Relaxed structures from a DFT study of these cases:
- a 2-atom Ir cluster on bare α-Al2O3(0001)
- a single Ir adatom on bare α-Al2O3(0001)
- a 3-atom Ir cluster on bare α-Al2O3(0001)
- a 4-atom Ir cluster on bare α-Al2O3(0001)
- a 5-atom Ir cluster on bare α-Al2O3(0001)
- a 6-atom Ir cluster on bare α-Al2O3(0001)

They can include metastable forms and reference structures, such as a clean host or a free molecule. Learned potentials proposed many of the starting structures, and made any amorphous part.

A slab (Al56IrO84, net moment 3 μB), relaxed in r2SCAN+rVV10 with the first 35 atoms held:
141
Lattice="12.5758 0 0 -6.2879 10.891 0 0 0 25.3" pbc="T T F"
Al 0.001 0 2
Al 8.085 1.556 2
Al 3.594 3.112 2
Al -0.897 4.668 2
Al 7.187 6.224 2
Al 2.696 7.78 2
Al -1.796 9.336 2
O 11.002 0.59 2.137
O 1.299 1.069 2.137
O 3.871 1.453 2.137
O 6.511 2.146 2.137
O 9.383 2.625 2.137
O -0.621 3.009 2.137
O 2.019 3.702 2.137
O 4.892 4.181 2.137
O 7.464 4.565 2.137
O -2.472 5.258 2.137
O 0.401 5.737 2.137
O 2.972 6.121 2.137
O 5.612 6.814 2.137
O -4.091 7.293 2.137
O -1.519 7.677 2.137
O 1.121 8.369 2.137
O 3.994 8.848 2.137
O 6.565 9.233 2.137
O -3.37 9.925 2.137
O -0.498 10.404 2.137
O 2.074 10.789 2.137
Al 5.39 1.038 3.002
Al 0.899 2.593 3.002
Al 8.984 4.149 3.002
Al 4.492 5.705 3.002
Al 0.001 7.261 3.002
Al -4.49 8.817 3.002
Al 3.594 10.373 3.002
Al 2.698 0.52 3.283
Al 10.78 2.076 3.281
Al 6.288 3.631 3.281
Al 1.799 5.185 3.282
Al -2.693 6.742 3.28
Al 5.39 8.298 3.277
Al 0.897 9.855 3.278
O 4.276 0.059 4.281
O 6.791 0.561 4.28
O 9.594 0.935 4.284
O -0.216 1.619 4.285
O 2.3 2.118 4.287
O 5.101 2.483 4.277
O 7.873 3.173 4.281
O 10.387 3.674 4.283
O 0.611 4.044 4.285
O 3.377 4.726 4.28
O 5.893 5.223 4.27
O 8.699 5.604 4.281
O -1.113 6.283 4.282
O 1.395 6.785 4.271
O 4.203 7.157 4.27
O 6.979 7.844 4.275
O -3.088 8.341 4.283
O -0.29 8.712 4.279
O 2.478 9.401 4.27
O 4.999 9.903 4.28
O -4.777 10.27 4.283
Al 2.689 7.775 5.149
Al 0.005 0.008 5.174
Al 8.079 1.559 5.18
Al 3.6 3.109 5.187
Al -0.895 4.668 5.184
Al 7.184 6.217 5.16
Al -1.792 9.336 5.18
Al 5.388 1.04 5.584
Al 0.907 2.6 5.59
Al 8.986 4.147 5.584
Al 4.482 5.691 5.601
Al -0.004 7.255 5.583
Al -4.478 8.815 5.575
Al 3.584 10.385 5.573
O 2.962 6.34 6.446
O 5.809 6.707 6.42
O 3.804 8.762 6.435
O 8.37 0.106 6.474
O 11.175 0.458 6.502
O 1.11 0.974 6.485
O 3.884 1.657 6.485
O 6.684 2.032 6.48
O 9.203 2.528 6.483
O -0.606 3.21 6.491
O 2.197 3.595 6.498
O 4.706 4.066 6.457
O 7.477 4.771 6.468
O -2.299 5.143 6.484
O 0.219 5.643 6.488
O 8.292 7.212 6.501
O -1.511 7.882 6.481
O 1.288 8.262 6.464
O 6.577 9.437 6.471
O -3.201 9.811 6.484
O -0.685 10.31 6.479
Al 5.379 8.282 7.32
Al 2.702 0.529 7.48
Al 10.779 2.073 7.488
Al 6.274 3.636 7.477
Al 1.829 5.195 7.501
Al -2.696 6.738 7.483
Al 0.896 9.856 7.469
Al 7.166 6.196 7.74
Al 2.675 7.774 7.71
Al 8.085 1.556 7.761
Al 3.608 3.15 7.781
Al -0.886 4.668 7.765
Al -1.798 9.332 7.761
Al 6.289 10.882 7.766
O 4.241 7.333 8.475
O 6.967 0.442 8.623
O 9.608 1.124 8.631
O -0.397 1.511 8.638
O 2.481 2.014 8.627
O 5.119 2.693 8.635
O 7.687 3.082 8.621
O -2.016 3.559 8.63
O 0.636 4.254 8.635
O 3.251 4.688 8.647
O 6.035 5.113 8.583
O 8.69 5.811 8.623
O -1.297 6.191 8.632
O 1.584 6.682 8.627
O 6.75 7.747 8.62
O -2.916 8.22 8.633
O -0.274 8.916 8.62
O 2.302 9.29 8.599
O 5.164 9.725 8.645
O -4.773 10.463 8.625
O -2.198 10.855 8.629
Al 5.39 1.033 8.766
Al 0.901 2.591 8.771
Al 8.983 4.153 8.777
Al 0.004 7.259 8.78
Al -4.489 8.805 8.773
Al 3.587 10.358 8.814
Al 4.534 5.733 9.146
Ir 5.209 7.831 10.429

A slab (Al56IrO84, net moment 1 μB), relaxed in r2SCAN+rVV10 with the first 35 atoms held:
141
Lattice="12.5758 0 0 -6.2879 10.891 0 0 0 25.3" pbc="T T F"
Al 0.001 0 2
Al 8.085 1.556 2
Al 3.594 3.112 2
Al -0.897 4.668 2
Al 7.187 6.224 2
Al 2.696 7.78 2
Al -1.796 9.336 2
O 11.002 0.59 2.137
O 1.299 1.069 2.137
O 3.871 1.453 2.137
O 6.511 2.146 2.137
O 9.383 2.625 2.137
O -0.621 3.009 2.137
O 2.019 3.702 2.137
O 4.892 4.181 2.137
O 7.464 4.565 2.137
O -2.472 5.258 2.137
O 0.401 5.737 2.137
O 2.972 6.121 2.137
O 5.612 6.814 2.137
O -4.091 7.293 2.137
O -1.519 7.677 2.137
O 1.121 8.369 2.137
O 3.994 8.848 2.137
O 6.565 9.233 2.137
O -3.37 9.925 2.137
O -0.498 10.404 2.137
O 2.074 10.789 2.137
Al 5.39 1.038 3.002
Al 0.899 2.593 3.002
Al 8.984 4.149 3.002
Al 4.492 5.705 3.002
Al 0.001 7.261 3.002
Al -4.49 8.817 3.002
Al 3.594 10.373 3.002
Al 2.697 0.518 3.285
Al 10.78 2.074 3.284
Al 6.289 3.629 3.281
Al 1.796 5.187 3.283
Al -2.692 6.744 3.284
Al 5.39 8.3 3.284
Al 0.897 9.854 3.285
O 4.273 0.063 4.282
O 6.791 0.559 4.278
O 9.595 0.938 4.284
O -0.215 1.616 4.284
O 2.297 2.116 4.279
O 5.102 2.489 4.276
O 7.876 3.176 4.277
O 10.386 3.672 4.285
O 0.61 4.043 4.282
O 3.378 4.731 4.278
O 5.896 5.231 4.281
O 8.698 5.603 4.28
O -1.113 6.282 4.281
O 1.402 6.782 4.281
O 4.203 7.157 4.282
O 6.972 7.845 4.28
O -3.09 8.342 4.284
O -0.288 8.706 4.275
O 2.482 9.397 4.281
O 4.995 9.897 4.284
O -4.779 10.269 4.284
Al 0.001 0 5.181
Al 8.081 1.555 5.171
Al 3.593 3.107 5.158
Al -0.894 4.667 5.179
Al 7.19 6.233 5.167
Al 2.691 7.78 5.177
Al -1.79 9.335 5.178
Al 5.387 1.026 5.612
Al 0.895 2.588 5.587
Al 8.994 4.149 5.575
Al 4.488 5.713 5.581
Al -0.002 7.26 5.584
Al -4.486 8.824 5.588
Al 3.592 10.372 5.585
O 6.698 2.048 6.445
O 8.371 0.105 6.469
O 11.171 0.479 6.484
O 1.118 0.977 6.49
O 3.877 1.677 6.477
O 9.184 2.548 6.506
O -0.616 3.213 6.482
O 2.189 3.591 6.473
O 4.706 4.082 6.456
O 7.482 4.771 6.467
O -2.3 5.143 6.481
O 0.214 5.64 6.479
O 2.981 6.326 6.476
O 5.79 6.701 6.475
O 8.299 7.199 6.478
O -1.51 7.876 6.48
O 1.293 8.251 6.478
O 3.81 8.751 6.48
O 6.577 9.44 6.484
O -3.197 9.817 6.489
O -0.686 10.282 6.45
Al 6.293 3.636 7.365
Al 2.724 0.52 7.503
Al 10.769 2.07 7.485
Al 1.794 5.185 7.471
Al -2.69 6.745 7.477
Al 5.387 8.299 7.48
Al 0.882 9.854 7.468
Al 3.572 3.105 7.727
Al 0.005 0.001 7.763
Al 8.044 1.533 7.76
Al -0.901 4.66 7.761
Al 7.186 6.232 7.75
Al 2.695 7.776 7.759
Al -1.788 9.352 7.762
O 6.921 0.426 8.57
O 9.579 1.142 8.625
O -0.405 1.523 8.632
O 2.482 2.01 8.635
O 5.142 2.659 8.558
O -2.026 3.555 8.63
O 0.623 4.244 8.621
O 3.201 4.622 8.61
O 6.058 5.099 8.589
O 8.697 5.797 8.617
O -1.3 6.183 8.627
O 1.576 6.663 8.623
O 4.216 7.351 8.627
O 6.788 7.747 8.627
O -2.913 8.227 8.621
O -0.278 8.909 8.629
O 2.293 9.299 8.619
O 5.162 9.785 8.623
O -4.764 10.479 8.634
O -2.165 10.872 8.632
O 7.635 3.077 8.656
Al 8.971 4.136 8.738
Al 0.899 2.586 8.774
Al 4.487 5.695 8.809
Al -0.001 7.252 8.761
Al -4.487 8.819 8.765
Al 3.584 10.375 8.763
Al 5.416 0.952 9.214
Ir 5.78 2.928 10.427

A slab (Al56IrO84, net moment 1 μB), relaxed in r2SCAN+rVV10 with the first 35 atoms held:
141
Lattice="12.5758 0 0 -6.2879 10.891 0 0 0 25.3" pbc="T T F"
Al 0.001 0 2
Al 8.085 1.556 2
Al 3.594 3.112 2
Al -0.897 4.668 2
Al 7.187 6.224 2
Al 2.696 7.78 2
Al -1.796 9.336 2
O 11.002 0.59 2.137
O 1.299 1.069 2.137
O 3.871 1.453 2.137
O 6.511 2.146 2.137
O 9.383 2.625 2.137
O -0.621 3.009 2.137
O 2.019 3.702 2.137
O 4.892 4.181 2.137
O 7.464 4.565 2.137
O -2.472 5.258 2.137
O 0.401 5.737 2.137
O 2.972 6.121 2.137
O 5.612 6.814 2.137
O -4.091 7.293 2.137
O -1.519 7.677 2.137
O 1.121 8.369 2.137
O 3.994 8.848 2.137
O 6.565 9.233 2.137
O -3.37 9.925 2.137
O -0.498 10.404 2.137
O 2.074 10.789 2.137
Al 5.39 1.038 3.002
Al 0.899 2.593 3.002
Al 8.984 4.149 3.002
Al 4.492 5.705 3.002
Al 0.001 7.261 3.002
Al -4.49 8.817 3.002
Al 3.594 10.373 3.002
Al 2.695 0.517 3.28
Al 10.779 2.075 3.281
Al 6.291 3.632 3.282
Al 1.797 5.188 3.282
Al -2.695 6.743 3.283
Al 5.392 8.297 3.284
Al 0.899 9.853 3.282
O 4.283 0.066 4.278
O 6.792 0.56 4.284
O 9.594 0.931 4.282
O -0.214 1.619 4.278
O 2.302 2.119 4.282
O 5.104 2.491 4.28
O 7.87 3.17 4.281
O 10.385 3.67 4.281
O 0.611 4.045 4.282
O 3.378 4.734 4.28
O 5.893 5.23 4.283
O 8.696 5.593 4.275
O -1.111 6.286 4.281
O 1.401 6.786 4.284
O 4.203 7.157 4.284
O 6.968 7.843 4.282
O -3.09 8.338 4.278
O -0.286 8.717 4.284
O 2.48 9.397 4.284
O 4.991 9.895 4.279
O -4.778 10.269 4.277
Al 8.089 1.556 5.179
Al 3.596 3.122 5.168
Al -0.901 4.669 5.177
Al 7.192 6.223 5.178
Al 2.696 7.78 5.181
Al -1.8 9.334 5.172
Al 6.287 10.885 5.159
Al 5.401 1.038 5.573
Al 0.895 2.599 5.578
Al 8.981 4.148 5.582
Al 4.497 5.713 5.586
Al -0.001 7.262 5.584
Al -4.493 8.805 5.611
Al 3.59 10.368 5.585
O -3.183 9.827 6.446
O 8.368 0.102 6.48
O 11.172 0.479 6.472
O 1.113 0.971 6.459
O 3.89 1.66 6.468
O 6.683 2.031 6.481
O 9.197 2.528 6.479
O -0.61 3.214 6.477
O 2.196 3.587 6.476
O 4.706 4.087 6.476
O 7.473 4.764 6.479
O -2.299 5.14 6.477
O 0.216 5.64 6.478
O 2.984 6.329 6.483
O 5.786 6.705 6.487
O 8.296 7.171 6.45
O -1.511 7.886 6.468
O 1.291 8.258 6.482
O 3.812 8.757 6.489
O 6.573 9.457 6.477
O -0.697 10.329 6.506
Al 2.702 0.524 7.369
Al 10.776 2.073 7.471
Al 6.293 3.634 7.477
Al 1.794 5.189 7.479
Al -2.711 6.743 7.467
Al 5.419 8.3 7.501
Al 0.889 9.85 7.484
Al 6.267 10.883 7.728
Al 8.082 1.549 7.761
Al 3.593 3.12 7.751
Al -0.9 4.667 7.758
Al 7.194 6.24 7.761
Al 2.7 7.781 7.762
Al -1.837 9.314 7.76
O 6.958 0.443 8.629
O 9.606 1.133 8.621
O -0.393 1.51 8.609
O 2.465 1.986 8.589
O 5.105 2.686 8.616
O 7.683 3.072 8.626
O -2.016 3.552 8.622
O 0.623 4.244 8.625
O 3.194 4.636 8.626
O 6.069 5.115 8.62
O 8.705 5.798 8.628
O -1.301 6.19 8.617
O 1.569 6.674 8.622
O 4.219 7.367 8.632
O 6.816 7.759 8.63
O -2.958 8.205 8.571
O -0.301 8.922 8.624
O 2.29 9.302 8.631
O 5.177 9.788 8.634
O -4.74 10.438 8.561
Al 5.379 1.025 8.729
O -2.245 10.857 8.653
Al 0.893 2.587 8.788
Al 8.982 4.141 8.761
Al 4.495 5.707 8.763
Al -0.008 7.264 8.763
Al 3.594 10.365 8.771
Al -4.466 8.728 9.209
Ir -4.118 10.697 10.437

A slab (Al56IrO84, net moment 1 μB), relaxed in PBEsol with the first 35 atoms held:
141
Lattice="12.5758 0 0 -6.2879 10.891 0 0 0 25.3" pbc="T T F"
Al 0.001 0 2
Al 8.085 1.556 2
Al 3.594 3.112 2
Al -0.897 4.668 2
Al 7.187 6.224 2
Al 2.696 7.78 2
Al -1.796 9.336 2
O 11.002 0.59 2.137
O 1.299 1.069 2.137
O 3.871 1.453 2.137
O 6.511 2.146 2.137
O 9.383 2.625 2.137
O -0.621 3.009 2.137
O 2.019 3.702 2.137
O 4.892 4.181 2.137
O 7.464 4.565 2.137
O -2.472 5.258 2.137
O 0.401 5.737 2.137
O 2.972 6.121 2.137
O 5.612 6.814 2.137
O -4.091 7.293 2.137
O -1.519 7.677 2.137
O 1.121 8.369 2.137
O 3.994 8.848 2.137
O 6.565 9.233 2.137
O -3.37 9.925 2.137
O -0.498 10.404 2.137
O 2.074 10.789 2.137
Al 5.39 1.038 3.002
Al 0.899 2.593 3.002
Al 8.984 4.149 3.002
Al 4.492 5.705 3.002
Al 0.001 7.261 3.002
Al -4.49 8.817 3.002
Al 3.594 10.373 3.002
Al 2.697 0.517 3.297
Al 10.78 2.074 3.295
Al 6.288 3.63 3.292
Al 1.797 5.187 3.294
Al -2.692 6.744 3.295
Al 5.389 8.3 3.296
Al 0.897 9.854 3.297
O 4.271 0.064 4.294
O 6.791 0.554 4.287
O 9.597 0.939 4.297
O -0.218 1.618 4.294
O 2.295 2.113 4.288
O 5.106 2.489 4.284
O 7.876 3.179 4.287
O 10.386 3.669 4.295
O 0.612 4.044 4.292
O 3.375 4.733 4.285
O 5.896 5.228 4.29
O 8.7 5.605 4.29
O -1.116 6.283 4.291
O 1.399 6.779 4.29
O 4.206 7.159 4.292
O 6.971 7.85 4.289
O -3.089 8.341 4.296
O -0.285 8.706 4.285
O 2.48 9.398 4.294
O 4.994 9.895 4.296
O -4.777 10.271 4.296
Al 0.001 0.001 5.197
Al 8.079 1.554 5.184
Al 3.594 3.107 5.166
Al -0.893 4.667 5.193
Al 7.188 6.237 5.177
Al 2.69 7.776 5.193
Al -1.788 9.334 5.194
Al 5.385 1.023 5.628
Al 0.895 2.588 5.599
Al 8.996 4.15 5.584
Al 4.487 5.716 5.6
Al -0.003 7.26 5.596
Al -4.484 8.827 5.601
Al 3.591 10.369 5.6
O 8.371 0.103 6.494
O 11.167 0.476 6.506
O 1.116 0.981 6.512
O 3.877 1.678 6.493
O 6.701 2.045 6.457
O 9.179 2.557 6.537
O -0.615 3.211 6.502
O 2.186 3.593 6.49
O 4.703 4.081 6.464
O 7.486 4.771 6.486
O -2.303 5.141 6.502
O 0.213 5.642 6.5
O 2.977 6.328 6.49
O 5.795 6.702 6.489
O 8.302 7.204 6.497
O -1.506 7.874 6.502
O 1.289 8.249 6.502
O 3.811 8.749 6.506
O 6.58 9.438 6.507
O -3.198 9.819 6.515
O -0.687 10.282 6.472
Al 6.289 3.636 7.369
Al 2.728 0.524 7.534
Al 10.768 2.068 7.515
Al 1.796 5.186 7.496
Al -2.689 6.748 7.505
Al 5.388 8.29 7.511
Al 0.881 9.85 7.5
Al 3.57 3.107 7.745
Al 8.037 1.529 7.788
Al -0.901 4.659 7.789
Al 7.187 6.236 7.771
Al 2.7 7.768 7.79
Al -1.785 9.36 7.795
Al -6.283 10.889 7.791
O 6.923 0.42 8.612
O 5.148 2.662 8.561
O 3.193 4.617 8.64
O 6.068 5.091 8.615
O 8.698 5.807 8.647
O 9.576 1.152 8.661
O -0.416 1.515 8.669
O 2.492 2.007 8.668
O 7.616 3.075 8.693
O -2.019 3.548 8.666
Al 8.97 4.136 8.703
O 0.625 4.252 8.654
O -1.31 6.179 8.661
O 1.585 6.654 8.66
Al 0 7.251 8.739
O 4.222 7.341 8.669
O 6.781 7.742 8.664
O -2.903 8.224 8.658
Al -4.486 8.821 8.747
O -0.276 8.919 8.669
O 2.286 9.291 8.656
O 5.169 9.774 8.66
Al 3.584 10.374 8.747
O -4.761 10.491 8.672
O -2.168 10.877 8.674
Al 0.898 2.583 8.757
Al 4.491 5.676 8.881
Al 5.418 0.959 9.271
Ir 5.846 2.986 10.38

A slab (Al56IrO84, net moment 1 μB), relaxed in rev-vdW-DF2 with the first 35 atoms held:
141
Lattice="12.5758 0 0 -6.2879 10.891 0 0 0 25.3" pbc="T T F"
Al 0.001 0 2
Al 8.085 1.556 2
Al 3.594 3.112 2
Al -0.897 4.668 2
Al 7.187 6.224 2
Al 2.696 7.78 2
Al -1.796 9.336 2
O 11.002 0.59 2.137
O 1.299 1.069 2.137
O 3.871 1.453 2.137
O 6.511 2.146 2.137
O 9.383 2.625 2.137
O -0.621 3.009 2.137
O 2.019 3.702 2.137
O 4.892 4.181 2.137
O 7.464 4.565 2.137
O -2.472 5.258 2.137
O 0.401 5.737 2.137
O 2.972 6.121 2.137
O 5.612 6.814 2.137
O -4.091 7.293 2.137
O -1.519 7.677 2.137
O 1.121 8.369 2.137
O 3.994 8.848 2.137
O 6.565 9.233 2.137
O -3.37 9.925 2.137
O -0.498 10.404 2.137
O 2.074 10.789 2.137
Al 5.39 1.038 3.002
Al 0.899 2.593 3.002
Al 8.984 4.149 3.002
Al 4.492 5.705 3.002
Al 0.001 7.261 3.002
Al -4.49 8.817 3.002
Al 3.594 10.373 3.002
Al 2.697 0.517 3.305
Al 10.78 2.074 3.303
Al 6.289 3.629 3.3
Al 1.796 5.187 3.302
Al -2.692 6.744 3.303
Al 5.39 8.3 3.303
Al 0.897 9.854 3.304
O 4.271 0.064 4.303
O 6.791 0.556 4.296
O 9.597 0.939 4.304
O -0.217 1.617 4.304
O 2.297 2.112 4.299
O 5.105 2.49 4.295
O 7.874 3.177 4.297
O 10.386 3.669 4.304
O 0.612 4.044 4.301
O 3.375 4.732 4.296
O 5.896 5.228 4.299
O 8.7 5.605 4.299
O -1.115 6.283 4.301
O 1.401 6.78 4.3
O 4.205 7.159 4.301
O 6.97 7.847 4.298
O -3.089 8.339 4.303
O -0.285 8.707 4.295
O 2.479 9.398 4.301
O 4.995 9.895 4.304
O -4.777 10.271 4.304
Al 0.001 0 5.206
Al 8.081 1.554 5.195
Al 3.593 3.108 5.181
Al -0.894 4.667 5.203
Al 7.189 6.233 5.189
Al 2.691 7.78 5.202
Al -1.79 9.334 5.203
Al 5.387 1.025 5.641
Al 0.895 2.588 5.62
Al 8.995 4.149 5.607
Al 4.488 5.715 5.614
Al -0.002 7.26 5.616
Al -4.486 8.825 5.621
Al 3.593 10.371 5.619
O 8.368 0.104 6.508
O 11.171 0.481 6.522
O 1.12 0.976 6.529
O 3.878 1.675 6.518
O 6.697 2.049 6.482
O 9.184 2.546 6.546
O -0.619 3.211 6.52
O 2.188 3.594 6.509
O 4.706 4.08 6.49
O 7.481 4.771 6.502
O -2.3 5.146 6.519
O 0.216 5.638 6.518
O 2.977 6.326 6.512
O 5.792 6.706 6.509
O 8.303 7.198 6.515
O -1.512 7.875 6.518
O 1.293 8.254 6.517
O 3.812 8.748 6.52
O 6.574 9.438 6.523
O -3.197 9.82 6.528
O -0.684 10.282 6.49
Al 6.292 3.639 7.401
Al 2.724 0.52 7.547
Al 10.768 2.069 7.528
Al 1.795 5.186 7.514
Al -2.69 6.746 7.52
Al 5.387 8.295 7.524
Al 0.883 9.853 7.513
Al 0.005 0 7.809
Al 8.043 1.532 7.805
Al 3.572 3.107 7.772
Al -0.902 4.66 7.807
Al 7.186 6.234 7.792
Al 2.697 7.773 7.807
Al -1.788 9.354 7.81
O 6.926 0.423 8.634
O 5.146 2.661 8.615
O 6.061 5.097 8.641
O 9.578 1.147 8.69
O -0.41 1.519 8.696
O 2.488 2.008 8.698
O 7.629 3.076 8.72
O -2.023 3.552 8.695
O 0.622 4.249 8.684
O 3.195 4.62 8.67
O 8.696 5.803 8.68
O -1.306 6.18 8.691
O 1.581 6.659 8.688
O 4.218 7.348 8.693
O 6.784 7.743 8.692
O -2.909 8.225 8.685
O -0.278 8.915 8.694
O 2.289 9.295 8.684
O 5.166 9.78 8.687
O -4.764 10.484 8.7
O -2.17 10.871 8.695
Al 8.971 4.138 8.832
Al -0.001 7.251 8.846
Al 3.584 10.375 8.849
Al 0.899 2.585 8.857
Al 4.488 5.686 8.918
Al -4.487 8.819 8.85
Al 5.416 0.949 9.294
Ir 5.791 2.956 10.482

A slab (Al56Ir2O84, net moment 2 μB), relaxed in r2SCAN+rVV10 with the first 35 atoms held:
142
Lattice="12.5758 0 0 -6.2879 10.891 0 0 0 25.3" pbc="T T F"
Al 0.001 0 2
Al 8.085 1.556 2
Al 3.594 3.112 2
Al -0.897 4.668 2
Al 7.187 6.224 2
Al 2.696 7.78 2
Al -1.796 9.336 2
O 11.002 0.59 2.137
O 1.299 1.069 2.137
O 3.871 1.453 2.137
O 6.511 2.146 2.137
O 9.383 2.625 2.137
O -0.621 3.009 2.137
O 2.019 3.702 2.137
O 4.892 4.181 2.137
O 7.464 4.565 2.137
O -2.472 5.258 2.137
O 0.401 5.737 2.137
O 2.972 6.121 2.137
O 5.612 6.814 2.137
O -4.091 7.293 2.137
O -1.519 7.677 2.137
O 1.121 8.369 2.137
O 3.994 8.848 2.137
O 6.565 9.233 2.137
O -3.37 9.925 2.137
O -0.498 10.404 2.137
O 2.074 10.789 2.137
Al 5.39 1.038 3.002
Al 0.899 2.593 3.002
Al 8.984 4.149 3.002
Al 4.492 5.705 3.002
Al 0.001 7.261 3.002
Al -4.49 8.817 3.002
Al 3.594 10.373 3.002
Al 2.699 0.519 3.287
Al 10.783 2.08 3.275
Al 6.287 3.636 3.287
Al 1.798 5.185 3.285
Al -2.696 6.742 3.287
Al 5.393 8.29 3.284
Al 0.894 9.852 3.286
O 4.287 0.061 4.292
O 6.811 0.551 4.307
O 9.58 0.923 4.281
O -0.216 1.603 4.276
O 2.306 2.112 4.287
O 5.108 2.483 4.294
O 7.859 3.185 4.269
O 10.379 3.67 4.265
O 0.619 4.043 4.265
O 3.383 4.733 4.282
O 5.885 5.236 4.277
O 8.692 5.606 4.281
O -1.111 6.292 4.271
O 1.399 6.784 4.279
O 4.196 7.172 4.296
O 6.973 7.841 4.282
O -3.086 8.341 4.287
O -0.287 8.716 4.285
O 2.48 9.395 4.294
O 4.996 9.893 4.273
O -4.767 10.264 4.274
Al -0.897 4.671 5.143
Al 8.075 1.597 5.166
Al 3.601 3.12 5.192
Al 7.177 6.224 5.188
Al 2.673 7.762 5.196
Al -1.792 9.332 5.19
Al -6.261 10.875 5.159
Al 3.596 10.356 5.503
Al 5.387 1.034 5.608
Al 0.924 2.591 5.596
Al 8.972 4.182 5.611
Al 4.495 5.703 5.597
Al -0.01 7.259 5.595
Al -4.476 8.802 5.595
O 9.182 2.505 6.407
O -0.614 3.223 6.394
O -2.276 5.154 6.442
O 11.144 0.458 6.454
O 1.095 0.955 6.473
O 3.87 1.657 6.506
O 6.709 2.012 6.491
O 2.211 3.593 6.463
O 4.712 4.086 6.495
O 7.449 4.78 6.457
O 0.222 5.634 6.46
O 2.98 6.337 6.486
O 5.783 6.703 6.486
O 8.304 7.189 6.49
O -1.513 7.883 6.49
O 1.288 8.248 6.482
O 3.808 8.813 6.532
O 6.585 9.431 6.461
O -3.197 9.817 6.494
O -0.669 10.31 6.505
O 8.495 0.059 6.625
Al 10.775 2.114 7.242
Al 2.675 0.535 7.511
Al 6.314 3.638 7.508
Al 1.784 5.159 7.476
Al -2.707 6.705 7.501
Al 5.412 8.274 7.505
Al 0.882 9.829 7.541
Al -0.897 4.672 7.711
Al -6.271 10.861 7.735
Al 8.099 1.616 7.806
Al 3.562 3.1 7.785
Al 7.219 6.186 7.781
Al 2.67 7.747 7.801
Al -1.814 9.33 7.771
Al 3.557 10.329 8.204
O -0.414 1.557 8.521
O 10.489 3.536 8.455
O 6.983 0.469 8.643
O 9.71 1.145 8.62
O 5.107 2.689 8.633
O 7.74 3.133 8.621
O 0.6 4.217 8.576
O 3.181 4.633 8.637
O 6.068 5.11 8.646
O 8.726 5.75 8.625
O -1.3 6.165 8.624
O 1.546 6.641 8.636
O 4.214 7.344 8.623
O 6.799 7.729 8.635
O -2.921 8.215 8.641
O 2.278 9.278 8.633
O 5.15 9.796 8.563
O -4.782 10.468 8.645
O -2.202 10.867 8.642
O 2.385 2.027 8.657
O -0.302 8.906 8.656
Al 5.397 1.034 8.799
Al 4.491 5.689 8.777
Al -0.019 7.246 8.816
Al -4.492 8.806 8.802
Al 0.835 2.622 9.127
Al 9.004 4.162 9.278
Ir 10.91 2.178 10.155
Ir 9.871 3.609 11.539
